Relaxed point defects in Bi14MoO24 (P1)

Each is one defect in a periodic cell, named by the atoms that it adds and removes. Nearby atoms may have rearranged, and its site needn't be the most stable one. Unless it was free, the lattice is the bulk crystal's, which may come from another functional.

One interstitial C atom (Bi28CMo2O48, charge +3, atomic moments summing to 0.6 μB), loosely relaxed in r2SCAN:
79
Lattice="-4.4183 4.3373 8.6306 4.3179 -4.4639 8.6253 8.7987 8.7839 -0.0064" pbc="T T T"
Bi 8.777 8.749 0.042
O 7.624 7.449 1.293
O 4.833 6.018 1.539
O 0.378 1.473 1.621
O 2.972 3.556 1.739
Bi 6.011 7.922 2.773
Bi 2.42 0.84 3.037
Bi 4.823 4.291 2.991
O 2.255 5.029 3.257
O 6.901 9.744 3.689
O 7.06 5.272 3.789
O 3.692 2.579 4.293
O 1.426 -0.681 4.373
O 4.106 -0.141 4.372
O 1.031 1.992 4.44
Bi 5.094 1.531 5.617
Mo 6.976 5.463 5.57
Bi 3.036 -1.584 5.681
Bi 2.074 3.406 5.748
Bi 5.086 10.191 5.685
Bi -0.013 0.419 5.792
Bi 3.063 7.249 5.769
O 5.304 5.113 6.011
O 7.334 7.152 5.963
O -0.405 4.539 6.196
O 8.162 4.454 6.411
O 1.541 -0.598 7.055
O 4.308 -0.278 7.147
O 3.592 2.422 7.05
O 1.501 8.087 7.057
O 4.195 8.591 7.063
O 0.974 2.061 7.174
O 7.106 0.715 7.749
O 11.332 5.239 7.793
O 7.058 9.617 7.799
O 2.608 5.489 7.884
Bi 6.03 -1.05 8.103
Bi 2.415 0.968 8.446
Bi 2.697 9.761 8.505
Bi -0.892 2.674 8.634
Bi 4.371 4.386 8.616
Bi 0.8 6.245 8.607
Bi 9.58 6.186 8.615
Bi 6.042 7.906 8.61
Bi 7.951 2.594 8.738
O 0.406 1.515 9.872
O 4.78 9.052 9.856
O 1.847 -1.391 9.984
O 3.241 3.132 9.976
O 6.147 3.135 10.036
O 9.115 4.499 9.977
O 0.341 4.56 9.951
O 5.308 0.065 10.107
O -2.492 3.108 10.168
O 4.798 5.874 10.173
O 1.581 7.44 10.221
O 7.554 7.439 10.201
C 6.382 -0.095 10.799
Bi 4.848 2.314 11.438
Bi 1.455 3.504 11.398
Bi 5.202 10.582 11.405
Bi 3.414 -1.835 11.457
Bi 8.71 8.708 11.451
Bi 6.92 5.426 11.618
Bi 3.552 6.921 11.563
O 2.55 5.156 12.282
O 7.007 9.752 12.302
O 2.552 0.838 12.372
O 5.754 3.661 12.942
O 8.45 4.212 13.02
O 5.335 6.388 13.016
O 7.995 6.897 13.037
Mo 2.545 0.951 14.131
Bi 4.357 4.805 14.469
Bi 6.405 7.786 14.468
O 2.636 2.696 14.605
O 1.022 0.304 14.708
O 7.978 6.771 15.75
O 5.346 6.346 15.822

One interstitial Be atom (BeBi28Mo2O48, charge +2), loosely relaxed in r2SCAN:
79
Lattice="-4.4183 4.3373 8.6306 4.3179 -4.4639 8.6253 8.7987 8.7839 -0.0064" pbc="T T T"
O 7.639 7.529 1.225
O 4.899 6.129 1.309
O 0.465 1.702 1.436
O 3.332 3.275 1.383
Bi 4.324 4.484 2.824
Bi 6.091 8.009 2.803
Bi 2.604 0.862 3.044
O 7.136 9.752 3.602
O 2.476 5.266 3.741
O 4.377 2.308 3.798
O 6.874 5.223 3.79
O 1.413 -0.725 4.401
O 4.26 8.628 4.38
O 4.066 -0.221 4.469
O 1.308 1.991 4.519
Mo 7.021 5.489 5.536
Bi 0.057 0.475 5.72
Bi 5.095 1.306 5.71
Bi 2.971 -1.619 5.803
Bi 3.117 7.226 5.794
O 7.352 7.212 5.828
Bi 5.09 10.24 5.754
Bi 1.896 3.541 5.946
O -0.438 4.474 6.123
O 8.351 4.479 6.14
O 5.479 5.067 6.294
O 3.583 2.406 6.869
O 1.45 -0.605 7.092
O 4.132 -0.23 7.133
O 4.153 8.715 7.054
O 1.448 7.994 7.196
O 0.926 2.114 7.275
O 7.023 0.926 7.792
O 11.334 5.334 7.833
O 2.496 5.282 7.851
O 6.978 9.784 7.87
Bi 2.617 0.887 8.428
Bi 2.645 9.921 8.545
Bi 4.313 -4.4 8.605
Bi 6.013 -0.849 8.62
Bi 4.295 4.362 8.645
Bi 0.721 6.334 8.575
Bi 6.045 7.968 8.611
Bi -0.881 2.721 8.699
Bi 7.918 2.707 8.653
Bi 9.571 6.273 8.702
O 4.772 0.295 9.911
O 3.157 3.06 9.91
O 4.777 9.004 9.943
O 1.905 -1.265 9.993
O 4.783 5.989 10.018
O 7.663 7.544 10.048
O 0.316 1.77 10.189
O -2.499 3.124 10.204
O 6.346 3.084 10.184
O 9.14 4.692 10.171
O 1.657 7.199 10.297
O 0.467 4.848 10.418
Bi 3.538 -1.709 11.384
Bi 5.172 1.836 11.424
Bi 1.633 3.322 11.41
Be 1.097 6.06 11.362
Bi 5.167 10.655 11.446
Bi 3.725 7.126 11.452
Bi 8.654 8.72 11.492
Bi 6.991 5.207 11.692
O 2.387 5.45 12.14
O 2.462 0.79 12.341
O 6.845 9.589 12.319
O 5.295 6.373 12.987
O 7.978 6.819 13.031
O 5.927 3.737 13.129
Mo 2.518 0.969 14.102
Bi 6.379 7.801 14.359
O 2.723 2.691 14.46
Bi 4.414 4.748 14.474
O 0.964 0.406 14.712
O 5.41 6.298 15.731
O 8.014 6.869 15.761

One interstitial Be atom (BeBi28Mo2O48), loosely relaxed in r2SCAN:
79
Lattice="-4.4183 4.3373 8.6306 4.3179 -4.4639 8.6253 8.7987 8.7839 -0.0064" pbc="T T T"
O 3.477 3.443 1.126
O 7.637 7.537 1.29
O 0.476 1.646 1.492
Bi 6.035 7.951 2.795
Bi 4.384 4.344 2.923
Bi 2.499 0.757 3.069
O 2.598 5.345 3.626
O 7.01 9.671 3.594
O 6.812 5.308 3.81
O 3.67 2.575 4.327
O 1.44 -0.687 4.431
O 4.105 -0.144 4.427
O 1.008 1.959 4.457
Mo 7.217 5.425 5.534
Bi 5.029 1.437 5.701
O 8.946 5.069 5.657
Bi 3.352 6.809 5.724
Bi 5.032 10.019 5.709
Bi 3.023 -1.624 5.828
Bi 0.003 0.408 5.826
Bi 2.014 3.414 5.755
O 7.091 7.115 6.09
O -0.719 4.458 6.29
O 6.387 4.176 6.482
O 1.452 -0.67 7.143
O 4.175 -0.172 7.091
O 3.569 2.465 7.053
O 4.003 8.574 7.074
O 0.949 2.032 7.175
O 0.78 8.403 7.688
O 2.678 5.39 7.782
O 11.458 5.425 7.834
O 6.984 9.69 7.85
O 7.084 0.787 7.959
Bi 2.549 9.802 8.428
Bi 2.5 1.023 8.546
Bi 5.776 -0.953 8.61
Bi 7.903 2.876 8.595
Bi 4.378 4.357 8.621
Bi 0.83 6.238 8.598
Bi 9.585 6.247 8.616
Bi 5.996 7.91 8.592
Bi 4.382 13.094 8.628
Be 8.364 0.158 8.716
Bi -0.868 2.686 8.703
O 8.978 1.359 9.706
O 3.172 3.094 9.895
O 9.15 4.424 9.92
O 7.693 7.461 9.95
O 1.83 -1.382 10.031
O 4.679 0.17 9.979
O 0.428 1.552 9.951
O 4.805 8.954 10.009
O 6.27 3.085 10.055
O 0.317 4.587 10.137
O 4.758 5.914 10.134
O 1.855 7.37 10.056
O -2.447 3.095 10.273
Bi 3.491 -1.772 11.431
Bi 5.181 1.9 11.441
Bi 1.617 3.564 11.438
Bi 3.529 7.086 11.4
Bi 8.738 8.647 11.375
Bi 5.206 10.545 11.473
Bi 6.818 5.253 11.672
O 6.98 9.625 12.243
O 2.514 5.34 12.338
O 2.445 0.697 12.387
O 5.499 3.83 12.728
O 8.432 4.077 12.922
O 5.437 6.487 12.984
O 8.111 6.791 12.985
Mo 2.45 1.072 14.118
O 2.907 2.774 14.323
Bi 4.341 4.845 14.276
Bi 6.568 7.836 14.319
O 0.806 0.849 14.741
O 5.441 6.494 15.707
O 8.119 6.811 15.741

One interstitial Be atom (BeBi28Mo2O48, charge +1, atomic moments summing to 0.7 μB), loosely relaxed in r2SCAN:
79
Lattice="-4.4183 4.3373 8.6306 4.3179 -4.4639 8.6253 8.7987 8.7839 -0.0064" pbc="T T T"
O 3.48 3.444 1.102
O 7.653 7.546 1.247
O 0.479 1.677 1.465
Bi 6.073 7.947 2.783
Bi 4.38 4.311 2.887
Bi 2.499 0.741 3.049
O 2.589 5.353 3.63
O 7.034 9.67 3.587
O 6.74 5.27 3.813
O 3.661 2.592 4.331
O 4.215 8.544 4.285
O 1.439 -0.696 4.421
O 4.097 -0.134 4.427
O 1 1.94 4.457
Mo 7.192 5.437 5.525
Bi 3.267 6.966 5.643
Bi 5.017 1.438 5.7
Bi 1.996 3.406 5.746
O 8.923 5.073 5.672
Bi 5.068 10.061 5.728
Bi 3.032 -1.631 5.828
Bi 0.007 0.398 5.802
O 6.965 7.129 6.015
O -0.738 4.448 6.308
O 6.281 4.279 6.511
O 3.544 2.457 7.04
O 3.955 8.617 7.001
O 1.451 -0.681 7.137
O 4.178 -0.171 7.094
O 0.93 2.013 7.17
O 0.802 8.388 7.67
O 2.695 5.429 7.758
O 11.458 5.423 7.816
O 7.113 0.789 7.935
O 6.944 9.688 7.867
Bi 2.568 9.845 8.432
Bi 2.466 1.013 8.534
Bi 5.784 -0.937 8.598
Bi 7.906 2.877 8.616
Bi -4.396 4.329 8.607
Bi 4.347 4.346 8.645
Bi 0.837 6.21 8.614
Bi 9.601 6.238 8.615
Bi 6.009 7.904 8.63
Be 8.383 0.156 8.695
Bi -0.88 2.682 8.7
O 8.994 1.353 9.69
O 0.413 1.521 9.931
O 3.135 3.087 9.889
O 9.16 4.42 9.927
O 1.83 -1.381 10.031
O 4.728 0.206 9.996
O 7.668 7.434 9.99
O 4.793 8.955 9.997
O 6.281 3.086 10.081
O 0.305 4.569 10.136
O 1.823 7.353 10.087
O 4.757 5.892 10.156
O -2.44 3.099 10.288
Bi 3.497 -1.775 11.435
Bi 5.18 1.869 11.412
Bi 1.6 3.544 11.448
Bi 3.523 7.061 11.418
Bi 8.741 8.655 11.376
Bi 5.205 10.544 11.472
Bi 6.865 5.271 11.714
O 6.972 9.617 12.246
O 2.543 5.295 12.313
O 2.461 0.679 12.383
O 5.792 3.756 13.043
O 5.429 6.475 12.971
O 8.105 6.769 12.987
Mo 2.45 1.066 14.115
O 2.928 2.763 14.315
Bi 4.368 4.846 14.331
Bi 6.556 7.839 14.308
O 0.793 0.859 14.72
O 5.432 6.496 15.706
O 8.121 6.844 15.736

One interstitial N atom (Bi28Mo2NO48, charge -3), loosely relaxed in r2SCAN:
79
Lattice="-4.4183 4.3373 8.6306 4.3179 -4.4639 8.6253 8.7987 8.7839 -0.0064" pbc="T T T"
Bi 0.022 0.013 0.041
O 4.771 5.95 1.372
O 0.408 1.709 1.49
O 7.789 7.652 1.481
O 3.172 3.122 1.564
Bi 4.27 4.371 2.875
Bi 6.056 8.054 2.864
Bi 2.533 1.096 2.999
O 7.032 5.166 3.705
O 2.531 5.354 3.684
O 6.965 9.794 3.724
O 1.425 -0.597 4.296
O 4.152 -0.194 4.327
O 0.99 2.134 4.325
O 3.754 2.452 4.281
O 4.173 8.512 4.327
Mo 6.879 5.47 5.439
Bi 3.184 -1.709 5.58
Bi 0.063 0.47 5.658
Bi 5.006 1.378 5.721
Bi 3.07 7.174 5.693
O 7.322 7.154 5.765
Bi 1.951 3.656 5.881
O 5.178 5.199 5.855
Bi 5.247 10.296 5.911
N -2.325 3.474 6.21
O 7.941 4.366 6.312
O 0.169 4.89 6.403
O 4.103 -0.212 7.005
O 1.368 -0.663 7.109
O 1.004 2.048 7.094
O 3.694 2.435 7.134
O 1.404 8.045 7.102
O 4.087 8.47 7.212
O 6.99 0.86 7.811
O 2.556 5.114 7.76
O 11.26 5.201 7.826
O 6.841 9.693 7.798
Bi 2.474 0.842 8.39
Bi 0.669 6.087 8.42
Bi -0.888 2.699 8.548
Bi 4.367 4.239 8.608
Bi 9.562 6.263 8.592
Bi 2.537 9.39 8.58
Bi 5.925 -0.907 8.675
Bi 7.889 2.608 8.689
Bi 6.001 7.868 8.662
O 1.989 7.495 9.802
O 1.863 -1.302 9.905
O 0.337 1.478 9.867
O -2.6 3.083 9.949
O 6.214 3.019 10.031
O 3.242 3.089 9.981
O 0.319 4.484 9.997
O 4.752 5.976 9.994
O 4.744 8.964 9.964
O 4.614 0.188 10.131
O 9.155 4.696 10.162
O 7.571 7.538 10.197
Bi 3.481 7.008 11.33
Bi -0.035 -0.004 11.45
Bi 5.042 1.854 11.442
Bi 1.544 3.463 11.379
Bi 5.176 10.715 11.366
Bi 3.48 -1.622 11.468
Bi 7.018 5.302 11.736
O 2.498 5.23 12.156
O 7.065 9.884 12.198
O 3.052 0.783 12.756
O 5.358 6.354 13.034
O 5.862 3.753 13.067
O 8.046 6.828 13.067
O 0.812 1.505 14.079
Bi 4.417 4.802 14.366
Mo 2.459 0.667 14.494
Bi 6.48 7.693 14.48
O 5.368 6.249 15.703
O 8.04 6.836 15.79
O 2.596 1.683 16.091

One interstitial N atom (Bi28Mo2NO48, charge -1), loosely relaxed in r2SCAN:
79
Lattice="-4.4183 4.3373 8.6306 4.3179 -4.4639 8.6253 8.7987 8.7839 -0.0064" pbc="T T T"
O 7.668 7.504 1.293
O 0.41 1.631 1.436
O 4.769 6.078 1.403
O 3.253 3.18 1.492
Bi 6.045 7.94 2.748
Bi 4.337 4.416 2.853
Bi 2.615 0.941 3.076
O 2.565 5.381 3.634
O 7.019 9.726 3.606
O 6.956 5.424 3.691
O 4.16 -0.191 4.328
O 1.511 -0.663 4.399
O 1.01 1.994 4.397
O 3.675 2.497 4.394
O 4.182 8.607 4.381
Mo 7.05 5.321 5.472
Bi 3.088 -1.561 5.711
O 5.008 4.945 5.741
Bi 3.057 7.183 5.693
Bi 5.096 10.152 5.702
Bi 0.078 0.418 5.765
Bi 5.149 1.523 5.751
Bi 2.071 3.427 5.781
O 8.658 4.626 5.83
O -0.407 4.47 6.064
N 6.009 3.884 6.175
O 7.019 6.934 6.238
O 1.497 -0.719 7.074
O 4.132 -0.188 7.105
O 1.015 1.961 7.108
O 3.651 2.467 7.143
O 1.5 8.097 7.055
O 4.178 8.595 7.06
O 6.997 0.905 7.792
O 11.333 5.226 7.789
O 2.492 5.26 7.784
O 7.056 9.646 7.82
Bi 2.632 0.87 8.453
Bi 2.662 9.705 8.458
Bi 6.021 -0.859 8.602
Bi 7.929 2.697 8.634
Bi 4.321 4.36 8.583
Bi 9.584 6.215 8.603
Bi 0.79 6.265 8.635
Bi 6.035 7.903 8.593
Bi 4.38 13.098 8.624
Bi -0.846 2.66 8.67
O 1.871 -1.364 9.949
O 4.757 0.267 9.87
O 3.256 3.119 9.946
O 1.929 7.453 9.931
O 4.761 9.057 9.878
O 0.334 1.599 10.038
O 6.244 3.11 10.014
O 9.143 4.584 10.032
O -2.502 3.064 10.088
O 0.365 4.62 10.07
O 4.787 5.939 10.138
O 7.638 7.442 10.08
Bi 5.148 1.881 11.337
Bi 3.5 -1.783 11.406
Bi 1.615 3.562 11.412
Bi 3.531 7.066 11.403
Bi 8.717 8.683 11.421
Bi 5.197 10.599 11.389
Bi 6.896 5.317 11.65
O 6.922 9.587 12.239
O 2.505 0.865 12.32
O 2.517 5.362 12.269
O 5.824 3.69 12.986
O 5.393 6.379 12.993
O 8.063 6.801 12.978
Mo 2.56 0.983 14.085
Bi 4.423 4.792 14.381
Bi 6.449 7.801 14.383
O 2.776 2.686 14.528
O 1.013 0.387 14.693
O 5.393 6.349 15.733
O 8.057 6.758 15.746

One interstitial N atom (Bi28Mo2NO48, charge +1, atomic moments summing to 1.5 μB), loosely relaxed in r2SCAN:
79
Lattice="-4.4183 4.3373 8.6306 4.3179 -4.4639 8.6253 8.7987 8.7839 -0.0064" pbc="T T T"
Bi 8.714 8.751 0.111
O 3.216 3.135 1.44
O 7.541 7.424 1.357
O 0.434 1.638 1.539
Bi 5.782 7.618 2.615
Bi 4.282 4.288 2.829
Bi 2.465 0.959 3.069
O 7.279 9.315 3.494
O 2.561 5.339 3.644
O 6.843 5.387 3.743
N 6.806 10.41 3.913
O 3.665 2.582 4.341
O 1.481 -0.637 4.448
O 4.14 -0.099 4.4
O 1.014 2.043 4.443
Mo 7.018 5.439 5.514
Bi 3.061 -1.524 5.746
Bi 5.048 1.468 5.695
Bi 2.046 3.494 5.79
Bi 3.069 7.233 5.75
Bi 0.073 0.463 5.88
Bi 5.032 10.219 5.862
O 8.465 4.533 5.997
O 7.147 7.124 6.037
O -0.297 4.565 6.102
O 5.578 4.688 6.194
O 1.499 8.106 7.048
O 1.505 -0.645 7.121
O 4.172 -0.095 7.077
O 3.64 2.513 7.102
O 0.999 2.06 7.19
O 4.162 8.587 7.17
O 6.999 0.89 7.762
O 2.568 5.329 7.799
O 11.337 5.317 7.849
O 7.068 9.649 7.896
Bi 6.02 -0.861 8.504
Bi 2.605 1.031 8.475
Bi 2.589 9.666 8.497
Bi 7.873 2.711 8.55
Bi 0.796 6.228 8.644
Bi -0.882 2.698 8.734
Bi 4.331 4.376 8.656
Bi 9.628 6.301 8.704
Bi 6.043 7.915 8.676
O 4.786 0.24 9.881
O 3.192 3.092 9.936
O 1.953 -1.264 10.03
O 9.042 1.625 9.958
O 6.269 3.105 10.041
O 9.114 4.579 10.018
O 1.87 7.444 9.986
O 4.785 9.041 9.961
O 0.329 1.621 10.073
O 0.375 4.587 10.053
O -2.545 3.101 10.179
O 4.768 5.966 10.159
O 7.612 7.457 10.216
Bi 3.762 -1.311 11.248
Bi 5.212 1.961 11.42
Bi 1.59 3.534 11.425
Bi 3.503 7.059 11.437
Bi -0.09 -0.045 11.52
Bi 5.183 10.611 11.468
Bi 6.947 5.404 11.706
O 2.539 5.317 12.279
O 6.936 9.689 12.347
O 2.444 0.828 12.425
O 5.823 3.647 12.985
O 5.381 6.376 13.035
O 8.486 4.242 13.095
O 8.024 6.887 13.088
Mo 2.577 0.975 14.191
Bi 4.395 4.774 14.365
Bi 6.384 7.8 14.45
O 2.714 2.698 14.6
O 1.125 0.299 14.926
O 5.314 6.332 15.776
O 7.938 6.793 15.836

One interstitial N atom (Bi28Mo2NO48, charge +3), loosely relaxed in r2SCAN:
79
Lattice="-4.4183 4.3373 8.6306 4.3179 -4.4639 8.6253 8.7987 8.7839 -0.0064" pbc="T T T"
Bi 0.051 0.045 0.006
O 7.69 7.477 1.203
O 4.685 6.117 1.508
O 0.405 1.592 1.589
O 3.079 3.195 1.652
Bi 6.048 7.904 2.76
Bi 4.157 4.491 2.939
Bi 2.477 1.1 3.058
O 6.905 9.747 3.634
O 6.738 5.166 3.813
O 2.466 5.483 3.754
O 1.454 -0.719 4.332
O 4.283 8.543 4.348
O 4.115 -0.073 4.415
O 0.93 1.99 4.421
O 3.544 2.577 4.525
Mo 7.117 5.297 5.538
Bi 5.185 10.098 5.64
Bi 3.071 -1.57 5.691
Bi 3.04 7.211 5.694
Bi -0.003 0.335 5.787
Bi 4.968 1.458 5.81
O 8.683 4.503 5.812
Bi 1.951 3.405 5.856
O 7.204 7.02 5.971
O 5.85 4.495 6.472
O -0.553 4.907 6.453
O 4.154 8.651 7.039
O 1.485 -0.733 7.051
O 4.111 -0.148 7.111
O 1.364 7.968 7.091
O 0.923 1.929 7.156
O 3.57 2.497 7.22
O 7.127 0.817 7.849
O 11.359 5.247 7.792
O 2.418 5.316 7.751
O 7.143 9.481 7.817
Bi 0.576 6.116 8.303
Bi 2.795 9.897 8.438
Bi 2.562 0.793 8.471
Bi 6.089 7.782 8.509
Bi -0.945 2.642 8.558
Bi 9.591 6.17 8.6
Bi 5.988 -0.829 8.669
Bi 7.891 2.689 8.686
Bi 4.232 4.325 8.687
O 0.292 4.424 9.758
O 1.847 -1.357 9.932
O 4.7 0.327 9.89
O 4.905 8.908 9.922
O 6.135 3.134 9.959
O 9.143 4.537 10.041
O 0.273 1.66 10.073
O -2.506 3.081 10.087
O 3.145 3.088 10.062
O 7.581 7.375 10.114
O 4.88 5.915 10.231
O 1.927 6.917 10.185
Bi 1.298 3.238 11.186
N 1.328 6.44 11.207
Bi 5.048 1.925 11.353
Bi 3.427 -1.778 11.466
Bi 4.136 7.423 11.454
Bi 8.67 8.583 11.459
Bi 5.24 10.727 11.46
Bi 6.977 5.264 11.606
O 2.114 5.981 12.074
O 6.905 9.576 12.279
O 2.535 0.924 12.395
O 5.479 6.509 12.913
O 8.13 6.792 12.981
O 5.884 3.804 13.07
Mo 2.437 1.238 14.138
O 2.582 2.977 14.377
Bi 6.569 7.857 14.406
Bi 4.447 4.815 14.499
O 0.843 0.707 14.65
O 5.537 6.32 15.708
O 8.191 6.831 15.774

One interstitial N atom (Bi28Mo2NO48, charge -2, atomic moments summing to 0.9 μB), loosely relaxed in r2SCAN:
79
Lattice="-4.4183 4.3373 8.6306 4.3179 -4.4639 8.6253 8.7987 8.7839 -0.0064" pbc="T T T"
O 0.443 1.775 1.375
O 4.788 5.969 1.38
O 3.184 3.119 1.541
O 7.789 7.665 1.462
Bi 6.067 8.043 2.827
Bi 4.294 4.368 2.867
Bi 2.552 1.077 3.027
O 7.028 5.157 3.726
O 2.568 5.37 3.676
O 6.979 9.801 3.663
O 1.412 -0.608 4.284
O 0.987 2.117 4.324
O 3.743 2.486 4.295
O 4.16 8.525 4.323
O 4.117 -0.15 4.401
Mo 6.872 5.471 5.458
Bi 3.193 -1.713 5.642
Bi 0.055 0.465 5.639
Bi 5.006 1.39 5.732
Bi 3.083 7.163 5.681
O 7.317 7.156 5.777
Bi 1.936 3.63 5.9
O 5.168 5.204 5.876
Bi 5.233 10.285 5.89
N -2.347 3.498 6.194
O 7.933 4.375 6.342
O 0.09 4.972 6.398
O 1.422 -0.626 7.077
O 4.213 -0.273 7.107
O 0.953 2.063 7.105
O 3.608 2.396 7.084
O 1.44 8.05 7.092
O 4.11 8.483 7.192
O 7 0.793 7.834
O 2.518 5.08 7.777
O 11.285 5.225 7.795
O 6.831 9.713 7.799
Bi 2.434 0.847 8.417
Bi 0.678 6.126 8.479
Bi -0.9 2.706 8.561
Bi 4.343 4.247 8.629
Bi -4.385 4.331 8.635
Bi 9.571 6.247 8.584
Bi 2.568 9.416 8.561
Bi 5.937 -0.944 8.661
Bi 7.893 2.588 8.687
Bi 6.008 7.884 8.652
O 1.993 7.506 9.818
O 1.86 -1.298 9.895
O 0.339 1.474 9.856
O 6.208 3.017 10.041
O -2.601 3.09 9.968
O 3.234 3.088 10.01
O 0.315 4.508 10.035
O 4.733 5.958 9.985
O 4.744 8.96 9.962
O 4.684 0.164 10.077
O 9.156 4.652 10.095
O 7.572 7.527 10.198
Bi 3.49 7.02 11.334
Bi 3.491 -1.634 11.426
Bi -0.044 -0.014 11.45
Bi 5.088 1.846 11.446
Bi 1.553 3.482 11.396
Bi 5.188 10.714 11.386
Bi 7.01 5.295 11.727
O 2.474 5.261 12.177
O 7.073 9.885 12.223
O 2.967 0.725 12.704
O 5.834 3.689 13.03
O 5.371 6.302 13.042
O 8.039 6.832 13.056
O 0.846 1.573 14.164
Bi 4.42 4.76 14.371
Mo 2.472 0.667 14.462
Bi 6.46 7.676 14.464
O 5.344 6.244 15.707
O 8.025 6.818 15.775
O 2.597 1.767 16.157

One interstitial N atom (Bi28Mo2NO48, atomic moments summing to 0.7 μB), loosely relaxed in r2SCAN:
79
Lattice="-4.4183 4.3373 8.6306 4.3179 -4.4639 8.6253 8.7987 8.7839 -0.0064" pbc="T T T"
O 7.661 7.514 1.288
O 4.763 6.045 1.366
O 0.426 1.626 1.462
O 3.252 3.146 1.478
Bi 6.042 7.973 2.731
Bi 4.339 4.385 2.799
Bi 2.58 0.955 3.053
O 2.591 5.348 3.629
O 6.998 9.743 3.593
O 6.99 5.459 3.655
O 1.484 -0.657 4.393
O 4.136 -0.196 4.37
O 1.008 2.009 4.395
O 3.676 2.483 4.397
Mo 7.136 5.439 5.407
Bi 3.027 -1.615 5.71
O 5.143 4.877 5.703
Bi 3.033 7.214 5.702
Bi 5.108 10.151 5.713
Bi 0.058 0.442 5.758
Bi 5.082 1.381 5.759
Bi 2.079 3.429 5.781
O 8.756 4.812 5.766
O -0.402 4.488 6.077
O 7.043 7.043 6.116
N 6.06 3.957 6.198
O 1.472 -0.711 7.07
O 4.123 -0.215 7.084
O 1.016 1.967 7.108
O 3.653 2.438 7.135
O 1.497 8.114 7.064
O 4.177 8.599 7.064
O 6.967 0.888 7.789
O 2.527 5.242 7.821
O 11.34 5.261 7.791
O 7.036 9.651 7.831
Bi 2.594 0.868 8.473
Bi 2.646 9.721 8.457
Bi 6.003 -0.88 8.6
Bi 7.906 2.673 8.636
Bi 0.794 6.235 8.634
Bi 9.578 6.223 8.601
Bi 6.034 7.915 8.617
Bi 4.379 13.111 8.629
Bi -0.84 2.662 8.664
Bi 4.317 4.308 8.666
O 1.867 -1.348 9.939
O 4.743 0.237 9.88
O 4.765 9.03 9.898
O 0.36 1.582 10.007
O 3.233 3.067 9.979
O 6.229 3.083 10.034
O 9.124 4.577 10.012
O 1.903 7.433 9.954
O -2.489 3.087 10.084
O 0.36 4.601 10.075
O 7.621 7.45 10.102
O 4.765 5.912 10.158
Bi 3.496 -1.768 11.401
Bi 5.161 1.837 11.361
Bi 1.589 3.523 11.426
Bi 3.511 7.034 11.418
Bi 8.731 8.689 11.421
Bi 5.228 10.61 11.377
Bi 6.899 5.322 11.66
O 6.967 9.647 12.248
O 2.502 0.867 12.331
O 2.533 5.306 12.272
O 5.814 3.685 12.995
O 8.486 4.154 13.015
O 5.394 6.385 13.003
O 8.069 6.806 12.982
Mo 2.559 0.993 14.097
Bi 4.405 4.795 14.383
Bi 6.482 7.792 14.382
O 2.767 2.703 14.528
O 1.013 0.4 14.708
O 5.377 6.374 15.741
O 8.056 6.76 15.748

One interstitial N atom (Bi28Mo2NO48, charge +2, atomic moments summing to 0.8 μB), loosely relaxed in r2SCAN:
79
Lattice="-4.4183 4.3373 8.6306 4.3179 -4.4639 8.6253 8.7987 8.7839 -0.0064" pbc="T T T"
O 7.682 7.481 1.208
O 4.716 6.108 1.502
O 0.404 1.594 1.577
O 3.095 3.185 1.636
Bi 6.045 7.904 2.755
Bi 4.18 4.448 2.954
Bi 2.472 1.093 3.058
O 6.911 9.751 3.633
O 6.736 5.198 3.79
O 2.418 5.399 3.781
O 1.439 -0.721 4.335
O 4.275 8.554 4.342
O 4.098 -0.07 4.403
O 0.928 1.988 4.422
O 3.53 2.586 4.523
Mo 7.112 5.318 5.517
Bi 5.177 10.109 5.639
Bi 3.062 -1.571 5.687
Bi 3.049 7.207 5.693
Bi -0.003 0.339 5.795
Bi 4.985 1.462 5.766
O 8.694 4.556 5.787
Bi 1.941 3.424 5.857
O 7.163 7.039 5.96
O 5.857 4.477 6.434
O -0.603 4.819 6.413
O 4.169 8.65 7.027
O 1.485 -0.736 7.053
O 4.118 -0.145 7.094
O 1.428 8.01 7.087
O 0.932 1.927 7.163
O 3.579 2.498 7.201
O 2.489 5.31 7.725
O 11.354 5.251 7.793
O 7.156 9.481 7.836
O 7.136 0.817 7.852
Bi 0.696 6.163 8.429
Bi 2.792 9.871 8.449
Bi 2.589 0.824 8.467
Bi 6.073 7.805 8.534
Bi -0.918 2.647 8.589
Bi -4.374 4.372 8.63
Bi 9.591 6.182 8.604
Bi 5.999 -0.833 8.653
Bi 7.909 2.681 8.698
Bi 4.263 4.316 8.667
O 0.309 4.405 9.734
O 1.842 -1.358 9.944
O 4.713 0.322 9.878
O 4.839 8.932 9.889
O 3.146 3.074 10.004
O 6.183 3.11 10.011
O 9.145 4.543 10.039
O 0.3 1.693 10.124
O -2.515 3.08 10.09
O 1.915 6.964 10.148
O 7.578 7.403 10.118
O 4.873 5.892 10.234
Bi 1.363 3.33 11.205
N 1.256 6.555 11.282
Bi 5.066 1.9 11.375
Bi 5.233 10.695 11.443
Bi 3.433 -1.775 11.464
Bi 4.017 7.349 11.455
Bi 8.682 8.615 11.454
Bi 6.948 5.266 11.613
O 2.132 5.95 12.089
O 6.916 9.598 12.275
O 2.515 0.907 12.386
O 5.43 6.467 12.938
O 8.101 6.786 12.992
O 5.877 3.772 13.053
Mo 2.424 1.206 14.136
O 2.603 2.947 14.39
Bi 6.547 7.839 14.399
Bi 4.451 4.808 14.495
O 0.815 0.699 14.647
O 5.514 6.332 15.718
O 8.175 6.825 15.775
